Relaxed surfaces of KBiO3 (R-3)

Miller indices refer to the conventional cell with roughly a = 5.6 Å, c = 18.4 Å. A slab's termination, or an adsorbate's site, needn't be the most stable one. Unless it was free, the lattice is the bulk crystal's, which may come from another functional.

A (0001) slab (4 Bi, 4 K and 12 O atoms), relaxed in r2SCAN:
20
Lattice="5.6938 0 0 -2.8469 4.9309 0 0 0 26.7779" pbc="T T F"
K 0 0 7.969
O 2.275 0.019 9.12
O 4.54 1.961 9.12
O 1.726 2.951 9.12
Bi 0 3.287 10.286
Bi 2.847 1.644 10.375
O 1.106 1.966 11.545
O -1.697 2.99 11.545
O 0.591 4.905 11.545
K 0 0 12.907
K 0 3.287 13.871
O 1.697 0.297 15.233
O 4.588 1.321 15.233
O 2.256 3.313 15.233
Bi 2.847 1.644 16.403
Bi 0 0 16.492
O 3.968 0.336 17.658
O 1.154 1.326 17.658
O 3.419 3.269 17.658
K 0 3.287 18.809

A (0001) slab with OH added as an adsorbate (4 Bi, 1 H, 4 K and 13 O atoms, net moment 1 μB), relaxed in r2SCAN with the first 14 atoms held:
22
Lattice="5.6938 0 0 -2.8469 4.9309 0 0 0 26.7779" pbc="T T F"
K 0 0 6.719
O 2.275 0.019 7.87
O 4.54 1.961 7.87
O 1.726 2.951 7.87
Bi 0 3.287 9.036
Bi 2.847 1.644 9.125
O 1.106 1.966 10.295
O -1.697 2.99 10.295
O 0.591 4.905 10.295
K 0 0 11.657
K 0 3.287 12.621
O 1.697 0.297 13.983
O 4.588 1.321 13.983
O 2.256 3.313 13.983
Bi 2.839 1.651 15.13
Bi -2.831 4.927 15.257
O 3.905 0.241 16.356
O 1.143 1.366 16.396
O 3.465 3.25 16.388
K -0.031 3.235 17.846
H 3.131 1.397 18.135
O 3.861 0.904 18.541

A (0001) slab with OH added as an adsorbate (4 Bi, 1 H, 4 K and 13 O atoms, net moment 0.8 μB), relaxed in r2SCAN with the first 14 atoms held:
22
Lattice="5.6938 0 0 -2.8469 4.9309 0 0 0 26.7779" pbc="T T F"
K 0 0 6.719
O 2.275 0.019 7.87
O 4.54 1.961 7.87
O 1.726 2.951 7.87
Bi 0 3.287 9.036
Bi 2.847 1.644 9.125
O 1.106 1.966 10.295
O -1.697 2.99 10.295
O 0.591 4.905 10.295
K 0 0 11.657
K 0 3.287 12.621
O 1.697 0.297 13.983
O 4.588 1.321 13.983
O 2.256 3.313 13.983
Bi 2.874 1.619 15.056
Bi 2.786 4.862 15.304
O 3.77 0.224 16.347
O 3.422 3.113 16.496
O 1.126 1.61 16.624
H 2.532 2.325 17.608
O 1.776 1.739 17.935
K -0.207 3.575 17.895

A (0001) slab with OH added as an adsorbate (4 Bi, 1 H, 4 K and 13 O atoms, net moment 0.8 μB), relaxed in r2SCAN with the first 14 atoms held:
22
Lattice="5.6938 0 0 -2.8469 4.9309 0 0 0 26.7779" pbc="T T F"
K 0 0 6.719
O 2.275 0.019 7.87
O 4.54 1.961 7.87
O 1.726 2.951 7.87
Bi 0 3.287 9.036
Bi 2.847 1.644 9.125
O 1.106 1.966 10.295
O -1.697 2.99 10.295
O 0.591 4.905 10.295
K 0 0 11.657
K 0 3.287 12.621
O 1.697 0.297 13.983
O 4.588 1.321 13.983
O 2.256 3.313 13.983
Bi 2.887 1.628 15.044
Bi 2.809 4.853 15.314
O 3.507 3.133 16.396
O 3.751 0.268 16.454
O 1.198 1.458 16.678
H 2.749 0.876 17.564
O 1.841 1.124 17.936
K -0.141 3.235 17.876

A (0001) slab with OH added as an adsorbate (4 Bi, 1 H, 4 K and 13 O atoms, net moment 1 μB), relaxed in r2SCAN with the first 14 atoms held:
22
Lattice="5.6938 0 0 -2.8469 4.9309 0 0 0 26.7779" pbc="T T F"
K 0 0 6.719
O 2.275 0.019 7.87
O 4.54 1.961 7.87
O 1.726 2.951 7.87
Bi 0 3.287 9.036
Bi 2.847 1.644 9.125
O 1.106 1.966 10.295
O -1.697 2.99 10.295
O 0.591 4.905 10.295
K 0 0 11.657
K 0 3.287 12.621
O 1.697 0.297 13.983
O 4.588 1.321 13.983
O 2.256 3.313 13.983
Bi 0 0 15.246
Bi 2.847 1.644 15.157
O 3.951 0.307 16.39
O 1.137 1.355 16.39
O 3.452 3.268 16.39
K -0.002 3.291 17.714
O -0.345 3.664 20.498
H -0.896 4.353 20.902

A (0001) slab (4 Bi, 4 K and 12 O atoms), relaxed in HSE06+D4 with the first 14 atoms held:
20
Lattice="5.6938 0 0 -2.8469 4.9309 0 0 0 26.7779" pbc="T T F"
K 0 0 6.719
O 2.275 0.019 7.87
O 4.54 1.961 7.87
O 1.726 2.951 7.87
Bi 0 3.287 9.036
Bi 2.847 1.644 9.125
O 1.106 1.966 10.295
O -1.697 2.99 10.295
O 0.591 4.905 10.295
K 0 0 11.657
K 0 3.287 12.621
O 1.697 0.297 13.983
O 4.588 1.321 13.983
O 2.256 3.313 13.983
Bi 2.847 1.644 15.127
Bi 0 0 15.217
O 3.969 0.337 16.357
O 1.154 1.325 16.357
O 3.418 3.269 16.357
K 0 3.287 17.497

A (0001) slab with OH added as an adsorbate (4 Bi, 1 H, 4 K and 13 O atoms, net moment 1 μB), relaxed in HSE06+D4 with the first 14 atoms held:
22
Lattice="5.6938 0 0 -2.8469 4.9309 0 0 0 26.7779" pbc="T T F"
K 0 0 6.719
O 2.275 0.019 7.87
O 4.54 1.961 7.87
O 1.726 2.951 7.87
Bi 0 3.287 9.036
Bi 2.847 1.644 9.125
O 1.106 1.966 10.295
O -1.697 2.99 10.295
O 0.591 4.905 10.295
K 0 0 11.657
K 0 3.287 12.621
O 1.697 0.297 13.983
O 4.588 1.321 13.983
O 2.256 3.313 13.983
Bi 2.84 1.65 15.101
Bi -2.834 4.927 15.233
O 3.925 0.275 16.318
O 3.443 3.25 16.346
O 1.153 1.35 16.351
K -0.029 3.252 17.745
H 3.108 1.451 18.066
O 3.799 0.953 18.531
